Relaxed crystal structures

Y6Cu23 (Fm-3m), relaxed in r2SCAN:
{"group": "Fm-3m", "cell": {"a": 12.061}, "sites": [["Y", "24e", 0.2152, 0, 0], ["Cu", "4b", 0.5, 0.5, 0.5], ["Cu", "24d", 0, 0.25, 0.25], ["Cu", "32f", 0.3766, 0.3766, 0.3766], ["Cu", "32f", 0.1746, 0.1746, 0.1746]]}

Ca6Cu23 (Fm-3m), relaxed in r2SCAN:
{"group": "Fm-3m", "cell": {"a": 12.124}, "sites": [["Ca", "24e", 0.2167, 0, 0], ["Cu", "4b", 0.5, 0.5, 0.5], ["Cu", "24d", 0, 0.25, 0.25], ["Cu", "32f", 0.3755, 0.3755, 0.3755], ["Cu", "32f", 0.1764, 0.1764, 0.1764]]}

Ca6MgCu22 (Fm-3m), relaxed in r2SCAN:
{"group": "Fm-3m", "cell": {"a": 12.251}, "sites": [["Ca", "24e", 0.2171, 0, 0], ["Mg", "4b", 0.5, 0.5, 0.5], ["Cu", "24d", 0, 0.25, 0.25], ["Cu", "32f", 0.37, 0.37, 0.37], ["Cu", "32f", 0.1762, 0.1762, 0.1762]]}

Yb6Cu23 (Fm-3m), relaxed in r2SCAN:
{"group": "Fm-3m", "cell": {"a": 12.011}, "sites": [["Yb", "24e", 0.2133, 0, 0], ["Cu", "4b", 0.5, 0.5, 0.5], ["Cu", "24d", 0, 0.25, 0.25], ["Cu", "32f", 0.3768, 0.3768, 0.3768], ["Cu", "32f", 0.1749, 0.1749, 0.1749]]}

LiYb6Cu22 (Fm-3m), relaxed in r2SCAN:
{"group": "Fm-3m", "cell": {"a": 12.072}, "sites": [["Yb", "24e", 0.2133, 0, 0], ["Li", "4b", 0.5, 0.5, 0.5], ["Cu", "24d", 0, 0.25, 0.25], ["Cu", "32f", 0.3736, 0.3736, 0.3736], ["Cu", "32f", 0.1745, 0.1745, 0.1745]]}

Yb6Cu22Zn (Fm-3m), relaxed in r2SCAN:
{"group": "Fm-3m", "cell": {"a": 12.034}, "sites": [["Yb", "24e", 0.2132, 0, 0], ["Zn", "4b", 0.5, 0.5, 0.5], ["Cu", "24d", 0, 0.25, 0.25], ["Cu", "32f", 0.3755, 0.3755, 0.3755], ["Cu", "32f", 0.1747, 0.1747, 0.1747]]}

Sc6Cu23 (Fm-3m), relaxed in r2SCAN:
{"group": "Fm-3m", "cell": {"a": 11.704}, "sites": [["Sc", "24e", 0.2113, 0, 0], ["Cu", "4b", 0.5, 0.5, 0.5], ["Cu", "24d", 0, 0.25, 0.25], ["Cu", "32f", 0.3793, 0.3793, 0.3793], ["Cu", "32f", 0.1712, 0.1712, 0.1712]]}

Sr6MgCu22 (Fm-3m), relaxed in r2SCAN:
{"group": "Fm-3m", "cell": {"a": 12.636}, "sites": [["Sr", "24e", 0.2194, 0, 0], ["Mg", "4b", 0.5, 0.5, 0.5], ["Cu", "24d", 0, 0.25, 0.25], ["Cu", "32f", 0.3653, 0.3653, 0.3653], ["Cu", "32f", 0.1787, 0.1787, 0.1787]]}

Eu6Cu22Cd (Fm-3m), relaxed in r2SCAN:
{"group": "Fm-3m", "cell": {"a": 12.36}, "sites": [["Eu", "24e", 0.2139, 0, 0], ["Cd", "4b", 0.5, 0.5, 0.5], ["Cu", "24d", 0, 0.25, 0.25], ["Cu", "32f", 0.3694, 0.3694, 0.3694], ["Cu", "32f", 0.1769, 0.1769, 0.1769]]}

Yb6Cu22Al (Fm-3m), relaxed in r2SCAN:
{"group": "Fm-3m", "cell": {"a": 12.041}, "sites": [["Yb", "24e", 0.2138, 0, 0], ["Al", "4b", 0.5, 0.5, 0.5], ["Cu", "24d", 0, 0.25, 0.25], ["Cu", "32f", 0.3755, 0.3755, 0.3755], ["Cu", "32f", 0.1749, 0.1749, 0.1749]]}

Yb6Cu22Zn (R3m), relaxed in r2SCAN:
{"group": "R3m", "cell": {"a": 8.512, "c": 20.818}, "sites": [["Yb", "9b", 0.1396, 0.8604, 0.0711], ["Yb", "9b", 0.8575, 0.1425, 0.9284], ["Cu", "3a", 0, 0, 0.501], ["Cu", "9b", 0.8332, 0.1668, 0.1663], ["Cu", "9b", 0.1667, 0.8333, 0.3332], ["Zn", "3a", 0, 0, 0.3787], ["Cu", "3a", 0, 0, 0.6233], ["Cu", "9b", 0.4978, 0.5022, 0.125], ["Cu", "9b", 0.502, 0.498, 0.8743], ["Cu", "3a", 0, 0, 0.1751], ["Cu", "3a", 0, 0, 0.8249], ["Cu", "9b", 0.7667, 0.2333, 0.0579], ["Cu", "9b", 0.2324, 0.7676, 0.9413]]}

Yb6Cu22Zn (Immm), relaxed in r2SCAN:
{"group": "Immm", "cell": {"a": 8.516, "b": 8.514, "c": 12.021}, "sites": [["Yb", "4i", 0, 0, 0.2124], ["Yb", "8n", 0.2116, 0.2159, 0], ["Cu", "2c", 0.5, 0.5, 0], ["Zn", "2b", 0, 0.5, 0.5], ["Cu", "2d", 0.5, 0, 0.5], ["Cu", "8k", 0.25, 0.25, 0.25], ["Cu", "8m", 0.2463, 0, 0.3761], ["Cu", "8l", 0, 0.2446, 0.3763], ["Cu", "8m", 0.3484, 0, 0.1753], ["Cu", "8l", 0, 0.35, 0.1752]]}
